Relaxed crystal structures

Na3TeO3F3 (R3), relaxed in r2SCAN+rVV10:
{"group": "R3", "cell": {"a": 5.634, "c": 14.244}, "sites": [["Na", "3a", 0, 0, 0.275], ["Na", "3a", 0, 0, 0.7625], ["Na", "3a", 0, 0, 0.4849], ["Te", "3a", 0, 0, -0.0026], ["O", "9b", 0.0457, 0.3157, 0.05], ["F", "9b", 0.6048, 0.9066, 0.5642]]}

K3TeO3F3 (R3), relaxed in r2SCAN+rVV10:
{"group": "R3", "cell": {"a": 6.248, "c": 14.812}, "sites": [["K", "3a", 0, 0, 0.275], ["K", "3a", 0, 0, 0.7712], ["K", "3a", 0, 0, 0.5126], ["Te", "3a", 0, 0, 0.025], ["O", "9b", 0.0724, 0.2936, 0.0777], ["F", "9b", 0.5904, 0.8637, 0.5973]]}

Mg3TeO6 (R3), relaxed in r2SCAN+rVV10:
{"group": "R3", "cell": {"a": 5.135, "c": 13.794}, "sites": [["Mg", "3a", 0, 0, 0.29], ["Mg", "3a", 0, 0, 0.784], ["Mg", "3a", 0, 0, 0.5004], ["Te", "3a", 0, 0, -0.0106], ["O", "9b", 0.0353, 0.3375, 0.0602], ["O", "9b", 0.6284, 0.9552, 0.5661]]}

Na2HfTeO6 (R-3), relaxed in r2SCAN+rVV10:
{"group": "R-3", "cell": {"a": 5.49, "c": 13.525}, "sites": [["Na", "6c", 0, 0, 0.2522], ["Hf", "3a", 0, 0, 0], ["Te", "3b", 0, 0, 0.5], ["O", "18f", 0.0147, 0.4338, 0.2476]]}

CaMg2TeO6 (R3), relaxed in r2SCAN+rVV10:
{"group": "R3", "cell": {"a": 5.291, "c": 13.97}, "sites": [["Mg", "3a", 0, 0, 0.295], ["Ca", "3a", 0, 0, 0.7711], ["Mg", "3a", 0, 0, 0.505], ["Te", "3a", 0, 0, -0.0076], ["O", "9b", 0.0825, 0.3376, 0.0656], ["O", "9b", 0.6396, 0.949, 0.5756]]}

Li2SiTeO6 (R3), relaxed in r2SCAN+rVV10:
{"group": "R3", "cell": {"a": 4.879, "c": 12.688}, "sites": [["Li", "3a", 0, 0, 0.283], ["Li", "3a", 0, 0, 0.7813], ["Si", "3a", 0, 0, 0.4994], ["Te", "3a", 0, 0, -0.0014], ["O", "9b", 0.0589, 0.3556, 0.0781], ["O", "9b", 0.6715, 0.9539, 0.5726]]}

Li3Sc3Te2O12 (R3), relaxed in r2SCAN+rVV10:
{"group": "R3", "cell": {"a": 8.717, "c": 10.316}, "sites": [["Li", "9b", 0.0259, 0.2498, 0.2109], ["Sc", "9b", 0.9576, 0.729, 0.7848], ["Te", "3a", 0, 0, 0.0008], ["Te", "3a", 0, 0, 0.4895], ["O", "9b", 0.0405, 0.2008, 0.3919], ["O", "9b", 0.9829, 0.8071, 0.5953], ["O", "9b", 0.1858, 0.1665, 0.1058], ["O", "9b", 0.8177, 0.8436, 0.8781]]}

Li3Sc3Te2O12 (R3), relaxed in r2SCAN+rVV10:
{"group": "R3", "cell": {"a": 5.209, "c": 27.657}, "sites": [["Te", "3a", 0, 0, 0], ["Te", "3a", 0, 0, 0.5008], ["Sc", "3a", 0, 0, 0.1464], ["Sc", "3a", 0, 0, 0.2592], ["Sc", "3a", 0, 0, 0.7455], ["Li", "3a", 0, 0, 0.3878], ["Li", "3a", 0, 0, 0.8962], ["Li", "3a", 0, 0, 0.6413], ["O", "9b", 0.9711, 0.6805, 0.0383], ["O", "9b", 0.9457, 0.658, 0.5349], ["O", "9b", 0.3679, 0.0468, 0.2904], ["O", "9b", 0.3603, 0.0527, 0.7908]]}

Li3Sc3Te2O12 (P1), relaxed in r2SCAN+rVV10:
{"group": "P1", "cell": {"a": 6.116, "b": 6.106, "c": 6.1, "alpha": 90.9, "beta": 91.36, "gamma": 91.45}, "sites": [["Te", "1a", 0, 0, 0], ["Te", "1a", 0.4929, 0.489, 0.5076], ["Li", "1a", 0.2577, 0.4264, 0.9621], ["Li", "1a", 0.9572, 0.2362, 0.4536], ["Li", "1a", 0.5531, 0.0429, 0.7446], ["Sc", "1a", 0.7528, 0.5451, 0.0622], ["Sc", "1a", 0.0553, 0.7371, 0.5712], ["Sc", "1a", 0.4396, 0.9384, 0.2514], ["O", "1a", 0.4372, 0.5727, 0.2039], ["O", "1a", 0.1954, 0.4266, 0.5628], ["O", "1a", 0.5574, 0.1976, 0.426], ["O", "1a", 0.5768, 0.4341, 0.8013], ["O", "1a", 0.791, 0.5734, 0.4299], ["O", "1a", 0.4164, 0.7919, 0.5693], ["O", "1a", 0.3017, 0.0728, 0.9672], ["O", "1a", 0.948, 0.2858, 0.0997], ["O", "1a", 0.0942, 0.9292, 0.2968], ["O", "1a", 0.7078, 0.894, 0.0595], ["O", "1a", 0.0364, 0.6903, 0.9155], ["O", "1a", 0.9184, 0.0298, 0.7014]]}
